Relaxed structures: Ca2IrGaO6

In Ca2IrGaO6, every Ga atom was replaced by Al or In. Each began in the structure of Ca2IrGaO6, and the atoms and the lattice relaxed within its symmetry.

Ca2IrGaO6 (C2/m), spin-polarized, relaxed in OFR2 (VASP):
{"group": "C2/m", "cell": {"a": 9.357, "b": 5.398, "c": 5.479, "beta": 125.56}, "sites": [["Ca", "4i", 0.2497, 0, 0.7348], ["Ga", "2a", 0, 0, 0], ["Ir", "2d", 0, 0.5, 0.5], ["O", "4i", 0.2496, 0, 0.151], ["O", "8j", 0.0552, 0.2485, 0.305]]}

Ca2IrAlO6 (C2/m), spin-polarized, relaxed in PBEsol (VASP) (doubtful):
{"group": "C2/m", "cell": {"a": 9.232, "b": 5.323, "c": 5.387, "beta": 125.69}, "sites": [["Al", "2a", 0, 0, 0], ["Ca", "4i", 0.2495, 0.5, 0.2392], ["Ir", "2d", 0, 0.5, 0.5], ["O", "4i", 0.2444, 0, 0.3282], ["O", "8j", 0.0453, 0.2451, 0.8007]]}

Ca2IrInO6 (C2/m), spin-polarized, unstable to distortion according to a learned potential, relaxed in r2SCAN (VASP):
{"group": "C2/m", "cell": {"a": 9.575, "b": 5.616, "c": 5.63, "beta": 124.33}, "sites": [["Ca", "4i", 0.2466, 0, 0.7225], ["In", "2a", 0, 0, 0], ["Ir", "2d", 0, 0.5, 0.5], ["O", "4i", 0.2342, 0.5, 0.8479], ["O", "8j", 0.0648, 0.2557, 0.3265]]}

Ca2IrInO6 (C2/m), spin-polarized, unstable to distortion according to a learned potential, relaxed in OFR2 (VASP):
{"group": "C2/m", "cell": {"a": 9.535, "b": 5.583, "c": 5.62, "beta": 124.15}, "sites": [["Ca", "4i", 0.2462, 0, 0.7216], ["In", "2a", 0, 0, 0], ["Ir", "2d", 0, 0.5, 0.5], ["O", "4i", 0.2341, 0.5, 0.8514], ["O", "8j", 0.0674, 0.2552, 0.3292]]}

Ca2IrAlO6 (C2/m), held on the lattice of Ca2IrGaO6, spin-polarized, relaxed in r2SCAN (VASP):
{"group": "C2/m", "cell": {"a": 9.395, "b": 5.422, "c": 5.485, "beta": 125.57}, "sites": [["Al", "2a", 0, 0, 0], ["Ca", "4i", 0.2498, 0.5, 0.2603], ["Ir", "2d", 0, 0.5, 0.5], ["O", "4i", 0.2454, 0, 0.1659], ["O", "8j", 0.0436, 0.2457, 0.2886]]}

Ca2IrAlO6 (C2/m), held on the lattice of Ca2IrGaO6, spin-polarized, relaxed in PBEsol (VASP) (doubtful):
{"group": "C2/m", "cell": {"a": 9.339, "b": 5.4, "c": 5.472, "beta": 125.44}, "sites": [["Al", "2a", 0, 0, 0], ["Ca", "4i", 0.2495, 0, 0.7382], ["Ir", "2d", 0, 0.5, 0.5], ["O", "4i", 0.2458, 0, 0.163], ["O", "8j", 0.0449, 0.2456, 0.2907]]}
